Relaxed crystal structures

CuAt (F-43m), relaxed in r2SCAN+rVV10:
{"group": "F-43m", "cell": {"a": 6.194}, "sites": [["Cu", "4a", 0, 0, 0], ["At", "4c", 0.25, 0.25, 0.25]]}
